Relaxed structures from a DFT study of the gas-phase protolysis RuCp2 + HCl → RuCpCl + CpH

They can include metastable forms and fragments. Learned potentials proposed many of the starting structures.

The products' complex (10 C, 1 Cl, 11 H and 1 Ru atoms, singlet), relaxed in ωB97X-D3(BJ):
23
pbc="F F F"
Ru 0.136 -0.28 0.088
C -1.509 -0.372 -2.118
H -2.182 0.127 -2.843
C -1.928 -0.121 -0.676
H -2.776 -0.605 -0.19
C -1.415 1.135 -0.277
H -1.759 1.755 0.552
C -0.285 1.417 -1.132
H 0.372 2.284 -1.059
C -0.157 0.32 -2.016
H 0.63 0.243 -2.767
C 0.259 -0.074 2.298
H -0.618 0.041 2.933
C 0.979 0.984 1.646
H 0.768 2.049 1.74
C 2.077 0.409 0.92
H 2.815 0.954 0.332
C 1.984 -0.991 1.051
H 2.622 -1.729 0.569
C 0.853 -1.291 1.908
H 0.508 -2.29 2.168
Cl 0.06 -2.531 -0.761
H -1.434 -1.435 -2.368
